Relaxed structures: Fm-3m Ag(110) on P63/mmc MnBi(10-11)

5 cells of Ag(110) on 2 of MnBi(10-11), with [1-1-1] along [2-1-1-3]; the film is strained by +4.2% and −1.7% in the plane and −0.4% along its normal. The learned potential PET-MAD placed the film on the substrate, for up to three pairs of terminations. DFT then relaxed up to 6 Å on each side of the interface, with the rest of the substrate held and the rest of the film rigid, and the same atoms of each slab alone.

The interface (Ag40Bi16Mn16), relaxed in r2SCAN+rVV10:
72
Lattice="2.14 7.0506 0 -8.56 0 0 0 0 35.84" pbc="T T F"
Bi -6.42 1.831 6.703
Bi -2.14 1.831 6.703
Mn -4.28 3.756 6.966
Mn 0 3.756 6.966
Bi -6.42 5.681 7.228
Bi -2.14 5.681 7.228
Mn -4.28 1.205 8.542
Mn 0 1.205 8.542
Bi -4.28 3.779 9.856
Bi 0 3.779 9.856
Mn -6.42 5.705 10.119
Mn -2.14 5.705 10.119
Bi -6.42 0.579 10.382
Bi -2.14 0.579 10.382
Mn -6.42 3.153 11.695
Mn -2.14 3.153 11.695
Bi -6.402 5.705 13.013
Bi -2.108 5.725 13.002
Mn -6.438 0.6 13.226
Mn -2.122 0.597 13.292
Bi -4.28 2.516 13.51
Bi -0.022 2.536 13.587
Mn -4.196 5.076 14.845
Mn -0.028 5.095 14.882
Bi -6.419 0.652 16.064
Bi -2.072 0.62 16.23
Mn -4.259 2.546 16.407
Bi -6.389 4.436 16.602
Mn 0.026 2.571 16.673
Bi -2.169 4.455 16.925
Mn -4.373 0.1 17.909
Mn -6.285 6.876 17.959
Ag -6.66 1.549 19.07
Ag -3.243 2.588 19.052
Ag 0.886 4.232 19.168
Ag -4.031 5.537 19.187
Ag -0.02 6.954 19.361
Ag -0.601 2.07 20.34
Ag -1.601 4.791 20.443
Ag -4.556 0.587 20.645
Ag -5.362 3.483 20.647
Ag -6.223 6.307 20.674
Ag -6.899 1.357 22.004
Ag -2.972 2.711 21.955
Ag 0.782 4.147 22.001
Ag -3.868 5.546 22.046
Ag -0.043 6.957 22.098
Ag -0.672 2.022 23.412
Ag -1.541 4.829 23.427
Ag -4.54 0.631 23.473
Ag -5.376 3.434 23.452
Ag -6.233 6.254 23.48
Ag -6.884 1.319 24.903
Ag -3.032 2.729 24.903
Ag 0.82 4.139 24.903
Ag -3.888 5.549 24.903
Ag -0.036 6.959 24.903
Ag -4.531 0.618 26.316
Ag -0.679 2.028 26.316
Ag -5.387 3.438 26.316
Ag -1.535 4.848 26.316
Ag -6.243 6.258 26.316
Ag -6.887 1.319 27.81
Ag -3.035 2.729 27.81
Ag 0.817 4.139 27.81
Ag -3.891 5.549 27.81
Ag -0.039 6.959 27.81
Ag -4.535 0.614 29.117
Ag -0.683 2.025 29.117
Ag -5.391 3.435 29.117
Ag -1.539 4.845 29.117
Ag -6.247 6.255 29.117

The strained slab of Fm-3m Ag(110) alone (Ag40), relaxed in r2SCAN+rVV10:
40
Lattice="2.14 7.0506 0 -8.56 0 0 0 0 23.04" pbc="T T F"
Ag -6.878 1.33 6.565
Ag -3.026 2.741 6.565
Ag 0.826 4.151 6.565
Ag -3.882 5.561 6.565
Ag -0.03 6.971 6.565
Ag -4.524 0.625 7.885
Ag -0.672 2.035 7.885
Ag -5.38 3.445 7.885
Ag -1.528 4.855 7.885
Ag -6.236 6.265 7.885
Ag -6.877 1.329 9.362
Ag -3.025 2.74 9.362
Ag 0.827 4.15 9.362
Ag -3.881 5.56 9.362
Ag -0.029 6.97 9.362
Ag -4.523 0.624 10.763
Ag -0.671 2.034 10.763
Ag -5.379 3.444 10.763
Ag -1.527 4.854 10.763
Ag -6.235 6.264 10.763
Ag -6.876 1.329 12.24
Ag -3.024 2.739 12.24
Ag 0.828 4.149 12.24
Ag -3.88 5.559 12.24
Ag -0.028 6.969 12.24
Ag -4.523 0.628 13.653
Ag -0.671 2.038 13.653
Ag -5.379 3.449 13.653
Ag -1.527 4.859 13.653
Ag -6.235 6.269 13.653
Ag -6.879 1.329 15.147
Ag -3.027 2.739 15.147
Ag 0.825 4.149 15.147
Ag -3.883 5.559 15.147
Ag -0.031 6.97 15.147
Ag -4.527 0.625 16.453
Ag -0.675 2.035 16.453
Ag -5.383 3.445 16.453
Ag -1.531 4.855 16.453
Ag -6.239 6.265 16.453

The interface (Ag40Bi16Mn16), relaxed in r2SCAN+rVV10:
72
Lattice="2.14 7.0506 0 -8.56 0 0 0 0 38.4" pbc="T T F"
Mn -4.28 6.307 7.562
Mn 0 6.307 7.562
Bi -6.42 1.831 8.876
Bi -2.14 1.831 8.876
Mn -4.28 3.756 9.138
Mn 0 3.756 9.138
Bi -6.42 5.681 9.401
Bi -2.14 5.681 9.401
Mn -4.28 1.205 10.715
Mn 0 1.205 10.715
Bi -4.28 3.779 12.029
Bi 0 3.779 12.029
Mn -6.42 5.705 12.291
Mn -2.14 5.705 12.291
Bi -6.42 0.579 12.554
Bi -2.14 0.579 12.554
Mn -6.42 3.153 13.868
Mn -2.14 3.153 13.868
Bi -6.392 5.73 15.176
Bi -2.11 5.734 15.177
Mn -2.131 0.614 15.447
Mn -6.417 0.62 15.466
Bi -4.28 2.559 15.681
Bi 0.001 2.569 15.71
Mn -4.237 5.131 17.041
Mn 0.042 5.136 17.077
Bi -2.009 0.66 18.305
Bi -6.346 0.616 18.381
Mn -4.221 2.423 18.482
Mn 0.054 2.515 18.568
Bi -6.327 4.406 18.888
Bi -2.134 4.46 18.966
Ag -4.406 5.793 20.827
Ag -7.452 1.508 20.949
Ag 0.191 4.279 20.947
Ag -2.789 0.077 20.953
Ag -3.563 2.888 21.039
Ag -5.091 0.829 22.322
Ag -1.208 2.184 22.344
Ag -5.939 3.658 22.261
Ag -2.102 5.065 22.311
Ag 1.766 6.427 22.256
Ag -4.444 5.758 23.712
Ag -2.712 0.107 23.754
Ag -7.42 1.525 23.764
Ag -3.586 2.928 23.796
Ag 0.268 4.351 23.761
Ag -5.074 0.8 25.193
Ag -1.223 2.225 25.192
Ag -5.935 3.654 25.162
Ag -2.085 5.049 25.171
Ag 1.787 6.465 25.165
Ag -2.721 0.111 26.632
Ag -7.429 1.522 26.632
Ag -3.577 2.932 26.632
Ag 0.275 4.342 26.632
Ag -4.433 5.752 26.632
Ag -5.076 0.821 28.045
Ag -1.224 2.231 28.045
Ag -5.932 3.641 28.045
Ag -2.08 5.051 28.045
Ag 1.772 6.462 28.045
Ag -2.724 0.111 29.539
Ag -7.432 1.522 29.539
Ag -3.58 2.932 29.539
Ag 0.272 4.342 29.539
Ag -4.436 5.752 29.539
Ag -5.08 0.817 30.846
Ag -1.228 2.228 30.846
Ag -5.936 3.638 30.846
Ag -2.083 5.048 30.846
Ag 1.768 6.458 30.846
